Relaxed structures: amorphous Co44Fe44P12

A learned potential made each cell by melting and quenching, and DFT then relaxed it at 0 K.

A cell of the glass, with its volume free (Co44Fe44P12), relaxed in r2SCAN:
100
Lattice="10.4824 0 0 0 10.4824 0 0 0 10.4824" pbc="T T T"
Fe 5.768 9.879 0
Fe 8.566 0.316 0.116
Fe 2.141 2.882 0.078
Fe 7.929 8.256 0.212
P 6.577 1.513 0.469
P 1.361 8.71 0.547
Fe 0.781 0.47 0.557
Co 4.975 5.436 0.609
Co 3.547 9.159 0.561
Co 4.614 2.653 0.901
Co 8.264 2.85 0.886
Fe 7.516 5.657 1.2
Fe 3.022 6.936 1.225
P 1.525 5.152 1.268
Fe 5.694 7.731 1.336
Fe 9.697 4.701 1.385
Fe 0.065 6.968 1.394
Fe 9.686 9.356 1.841
Co 2.569 1.392 1.915
Co 4.729 0.318 1.966
Fe 0.388 2.604 2.009
Co 3.227 4.219 2.155
Fe 7.093 9.941 2.164
Co 9.068 1.067 2.425
Co 8.057 7.724 2.546
Co 6.558 1.883 2.6
Fe 5.832 4.142 2.567
Co 1.718 9.056 2.582
Fe 4.532 6.21 3.013
Fe 3.939 8.653 3.15
Fe 8.433 3.427 3.279
Co 0.698 0.481 3.413
Co 4.277 2.385 3.361
P 6.839 6.049 3.436
Co 2.027 6.756 3.361
Fe 0.721 4.662 3.534
Co 9.167 5.825 3.504
Fe 10.322 7.966 3.774
Co 3.098 0.222 3.878
Co 2.045 2.605 3.939
Co 5.73 0.065 4.165
Fe 6.006 8.057 4.271
Co 8.153 9.351 4.256
Co 7.835 1.139 4.442
Co 3.106 4.837 4.482
Fe 10.173 2.361 4.596
Fe 6.03 2.739 4.836
Co 7.369 4.605 5.015
Co 1.681 9.01 5.122
Fe 3.595 7.135 5.195
P 10.378 0.1 5.432
P 4.25 1.22 5.41
Fe 5.296 5.339 5.449
Co 7.88 6.965 5.431
Fe 1.055 6.52 5.53
Co 9.677 4.612 5.572
Co 4.344 9.309 5.75
Fe 1.839 1.215 5.86
Fe 1.378 3.887 5.914
Fe 9.548 8.587 5.963
Co 3.683 3.198 6.113
Fe 8.126 2.795 6.246
Co 6.787 9.125 6.375
Co 8.524 0.38 6.568
Fe 6.144 0.945 6.734
P 9.547 6.42 6.963
P 2.534 9.757 7.015
Fe 10.352 2.066 7.116
Co 5.453 7.132 7.061
Co 5.922 3.402 7.248
Fe 3.362 5.307 7.156
Fe 7.483 5.228 7.408
Co 2.882 7.628 7.42
Fe 3.585 1.231 7.65
Co 1.104 5.614 7.743
Fe 0.528 8.116 7.713
Co 9.648 4.145 7.97
Fe 8.338 8.08 7.975
Co 1.822 3.31 8.131
Co 4.571 9.579 8.276
Fe 9.901 0.078 8.489
Fe 7.987 2.134 8.642
Co 7.327 10.278 8.591
P 5.105 5.256 8.701
P 1.406 1.259 8.843
Co 4.07 3.235 8.844
P 6.289 8.343 8.874
Co 5.593 1.447 9.015
Co 1.975 9.631 9.084
Fe 9.479 6.423 9.404
Co 6.824 6.349 9.493
Fe 4.236 7.379 9.503
Fe 1.623 7.011 9.571
P 8.475 4.377 9.803
Co 2.927 5.094 9.821
Fe 10.137 2.409 9.888
Co 0.524 4.664 9.89
Co 10.05 8.708 9.861
Fe 6.329 3.731 9.97
Fe 3.505 0.887 10.112

A cell of the glass, with its volume free (Co44Fe44P12), relaxed in r2SCAN:
100
Lattice="10.4762 0 0 0 10.4762 0 0 0 10.4762" pbc="T T T"
Fe 4.039 2.216 0.102
Fe 8.086 8.554 0.142
Co 10.318 9.852 0.074
Fe 8.472 4.182 0.242
Co 5.518 4.299 0.322
Fe 0.136 7.482 0.375
Fe 6.663 6.321 0.587
Co 4.266 6.664 0.615
Co 6.438 2.259 0.716
Fe 8.484 0.707 0.909
Co 3.544 8.802 0.93
Fe 3.285 4.539 0.998
Fe 0.471 4.806 0.974
Co 8.825 6.386 1.199
P 2.04 6.741 1.268
Fe 5.248 0.056 1.389
Co 2.851 0.539 1.601
Co 0.289 0.805 1.788
Fe 1.726 2.725 1.882
Co 1.386 8.907 1.958
P 7.279 9.659 2.038
Co 5.593 8.175 2.189
Co 4.737 2.173 2.321
Co 9.394 2.74 2.297
Co 9.416 8.891 2.289
Fe 6.881 3.96 2.375
Co 5.204 5.636 2.719
P 8.885 4.93 2.774
Fe 7.248 1.523 2.89
Co 0.23 6.755 2.901
Co 2.243 5.259 2.992
Co 3.344 7.306 2.993
Fe 7.504 6.993 3.055
P 3.777 3.772 3.36
P 1.446 0.134 3.469
Fe 3.489 9.51 3.492
Fe 9.382 0.411 3.847
Fe 0.314 4.344 3.755
Co 5.419 0.236 3.909
Co 0.558 2.087 4.137
Co 7.481 9.272 4.118
Fe 3.268 1.488 4.191
Co 5.763 2.966 4.308
Fe 5.405 7.665 4.517
P 9.289 8.04 4.471
Fe 1.021 8.475 4.484
Fe 8.575 3.169 4.671
Fe 6.797 5.208 4.733
Co 9.209 5.845 4.83
Co 2.27 3.727 4.936
Fe 4.09 5.496 4.937
Co 7.374 1.193 5.193
P 3.093 7.558 5.217
Co 1.345 6.069 5.359
Co 1.387 0.129 5.668
Fe 7.463 7.394 5.911
Co 3.977 9.453 5.884
P 6.303 9.722 5.951
Co 10.459 3.84 6.129
Fe 4.939 1.346 6.204
Co 9.813 1.421 6.176
Fe 8.918 9.756 6.158
P 2.477 1.986 6.297
Fe 6.719 3.312 6.514
Co 4.365 3.646 6.519
Co 5.831 5.548 6.847
Co 9.798 7.511 6.755
Fe 8.459 5.181 6.939
Co 1.884 8.105 7.064
Co 3.401 6.113 7.182
Fe 5.409 7.86 7.169
Fe 2.077 4.088 7.323
Fe 7.238 0.999 7.451
P 0.773 6.012 7.521
Fe 2.695 10.371 7.708
Fe 8.898 2.89 7.772
Co 0.407 9.831 7.775
Co 0.842 1.903 7.932
Fe 7.454 9.147 8.016
Co 5.155 10.219 7.965
Co 3.398 2.035 8.312
Fe 7.374 6.896 8.52
Co 5.721 2.462 8.591
Fe 3.669 8.166 8.701
Fe 9.146 0.434 8.841
Co 0.033 4.211 8.757
P 9.585 8.433 8.839
Fe 4.081 4.292 8.853
Co 6.978 4.556 8.853
Co 5.144 6.266 9.064
Fe 9.49 6.137 9.263
Fe 2.109 6.042 9.424
P 7.833 2.191 9.588
Fe 1.743 8.877 9.718
Co 6.618 0.24 9.806
Fe 1.924 3.4 9.819
Co 3.908 10.457 9.825
Fe 5.74 8.531 9.926
Fe 1.677 0.936 10.028
Fe 10.161 2.355 10.369

A cell of the glass, with its volume free (Co44Fe44P12), relaxed in r2SCAN:
100
Lattice="10.4685 0 0 0 10.4685 0 0 0 10.4685" pbc="T T T"
Fe 1.952 2.065 0.052
Fe 1.74 6.205 0.279
Co 7.354 7.123 0.424
Co 5.889 4.912 0.575
Co 9.557 2.123 0.736
Fe 4.579 2.529 0.811
Fe 0.49 4.05 0.767
Fe 1.6 9.873 0.783
Fe 7.242 2.726 0.941
Co 5.787 9.163 0.943
Co 7.828 0.485 0.95
Co 8.395 4.847 1.027
Co 9.737 8.203 1.116
P 3.804 5.59 1.171
Co 3.431 7.822 1.243
Co 2.965 1.227 2.036
Fe 2.617 3.67 2.045
Co 9.918 10.365 2.064
Fe 5.731 0.798 2.188
Co 0.002 5.912 2.22
Fe 5.649 7.018 2.187
P 3.922 9.71 2.185
P 8.447 6.728 2.265
Fe 7.726 9.032 2.313
Fe 1.291 8.012 2.413
Fe 0.599 2.003 2.491
Fe 9.162 3.66 2.832
Co 4.828 4.652 2.887
P 6.429 2.953 3.071
Co 2.71 6.045 3.075
Co 1.592 10.207 3.175
Fe 8.292 1.284 3.289
Fe 7.093 5.11 3.376
Co 4.24 2.533 3.53
Fe 1.004 4.234 3.676
Co 3.344 8.236 3.708
Fe 5.687 9.125 3.788
Fe 9.756 8.377 3.927
Co 7.393 7.322 4.081
Fe 3.83 0.263 4.298
P 0.947 6.484 4.325
Co 10.184 0.403 4.381
Co 4.993 6.54 4.434
Fe 1.992 1.94 4.512
Fe 6.198 1.438 4.739
Fe 10.158 2.701 4.922
Co 9.338 5.337 4.934
Co 7.774 9.716 4.889
Fe 3.059 4.414 5.029
Fe 7.861 3.386 5.064
Fe 5.565 3.969 5.209
Fe 1.545 9.298 5.21
Co 2.709 6.819 5.704
P 3.989 2.275 5.761
Co 3.943 8.871 5.833
Co 7.044 5.695 5.994
P 5.741 10.179 5.999
Fe 6.13 7.949 6.129
Fe 8.376 1.283 6.198
Co 0.245 7.386 6.188
Co 8.446 7.629 6.151
Co 9.75 9.548 6.19
Co 0.948 5.004 6.346
P 4.655 5.79 6.432
Co 2.816 0.568 6.523
Co 0.59 1.095 6.571
Co 9.688 3.338 7.124
Fe 6.008 1.697 7.23
Fe 1.943 3.014 7.265
Co 4.451 3.677 7.378
Co 7.366 3.688 7.427
Co 2.113 8.774 7.39
Fe 9.179 5.711 7.499
Fe 7.294 9.855 7.664
Co 4.357 7.546 7.815
Fe 2.871 5.553 7.942
P 9.616 0.236 8.036
Co 4.408 10.083 7.989
Co 5.666 5.43 8.338
Co 0.965 6.816 8.295
Fe 7.242 7.321 8.295
Co 9.522 8.429 8.274
Fe 3.829 1.84 8.736
Co 1.888 0.307 8.752
Co 0.216 2.108 8.927
Co 0.831 4.501 8.851
Fe 8.065 1.609 9.01
P 5.732 8.888 9.226
Fe 5.983 3.19 9.304
Fe 9.055 3.792 9.414
P 7.489 5.38 9.485
Fe 2.88 8.339 9.498
Co 5.992 0.804 9.799
Fe 3.464 4.141 9.81
P 0.605 8.36 9.845
Fe 9.757 6.254 10.046
Fe 7.984 9.19 9.952
Fe 4.97 6.899 10.06
Co 10.02 10.415 10.143
Fe 3.856 0.063 10.452

A cell of the glass, with its volume free (Co44Fe44P12), relaxed in r2SCAN:
100
Lattice="10.4979 0 0 0 10.4979 0 0 0 10.4979" pbc="T T T"
Fe 0.295 5.181 0.125
Co 6.013 7.566 0.141
Co 5.528 1.281 0.195
Co 1.922 9.2 0.212
Fe 4.651 3.709 0.292
Co 9.939 1.352 0.381
Fe 2.195 6.811 0.743
P 1.492 0.958 0.906
Co 4.411 5.954 0.875
Fe 10.454 7.678 1.005
Co 8.653 3.288 1.286
Co 2.537 4.538 1.255
Fe 6.686 5.408 1.353
Co 3.876 8.161 1.442
Co 5.862 9.481 1.474
Fe 7.893 0.316 1.595
Fe 3.213 2.323 1.684
Fe 8.029 8.257 1.667
Fe 0.535 3.261 1.773
Fe 6.403 2.755 1.941
Fe 9.073 5.708 1.914
Co 0.091 9.961 1.872
Fe 3.435 10.411 1.899
Fe 0.896 5.765 2.531
Co 4.585 4.141 2.65
Fe 5.665 7.282 2.681
Co 5.527 0.77 2.812
Co 9.689 1.589 2.923
Fe 1.815 8.296 2.854
Co 3.328 6.304 3.109
Co 9.975 7.83 3.261
Fe 1.44 1.593 3.388
P 8.946 9.766 3.453
Fe 2.391 3.928 3.586
Fe 8.353 3.659 3.663
P 6.254 5.012 3.738
Co 6.84 9.314 3.665
Co 7.666 6.794 3.754
Fe 7.623 1.2 3.891
Fe 3.887 1.79 4.05
Fe 4.469 8.946 4.066
P 2.503 10.248 4.103
P 9.586 5.856 4.221
Co 5.987 2.827 4.436
Co 0.322 10.011 4.409
Fe 0.137 3.773 4.478
Co 1.21 6.507 4.686
Co 5.364 6.542 5.05
Co 4.201 4.315 5.076
Co 5.782 0.246 5.388
Fe 9.881 1.655 5.379
P 3.249 6.722 5.388
Co 2.199 2.405 5.575
Fe 7.712 5.128 5.58
Fe 9.847 7.946 5.697
Fe 6.872 8.244 5.75
Fe 1.959 8.708 5.709
Co 8.562 10.08 5.74
Co 3.477 0.109 6.048
Fe 1.972 4.733 6.027
Fe 7.429 1.902 6.137
Co 10.123 5.364 6.285
Fe 4.68 2.302 6.405
Co 1.021 0.338 6.583
Fe 4.255 8.349 6.788
Co 8.992 3.395 6.872
P 6.286 6.219 7.079
Co 6.353 3.901 7.283
Co 4.107 5.63 7.25
Fe 1.797 6.921 7.285
P 6.958 10.203 7.33
Co 0.615 2.592 7.392
Co 0.236 9.064 7.735
Co 2.725 1.478 7.843
P 2.727 3.725 7.777
P 9.855 6.852 7.879
Fe 8.46 8.633 7.891
Fe 4.845 0.26 8.074
Fe 9.195 0.817 8.056
Co 8.259 5.293 8.178
Co 2.592 9.501 8.245
Co 0.629 4.88 8.311
Fe 6.72 1.788 8.363
Fe 6.167 8.074 8.362
Co 4.594 2.926 8.676
Co 0.864 0.582 9.09
Fe 5.6 5.554 9.25
Fe 3.633 7.396 9.205
Fe 9.553 3.121 9.251
Co 0.903 7.381 9.377
Co 2.782 5.179 9.481
Fe 7.147 9.848 9.806
Fe 1.707 2.934 9.88
Co 6.832 3.568 9.907
Co 3.26 0.944 10.008
Fe 8.404 7.268 9.955
Fe 4.479 9.468 10.037
Co 9.596 9.477 10.067
P 7.871 1.649 10.289
P 8.406 5 10.329
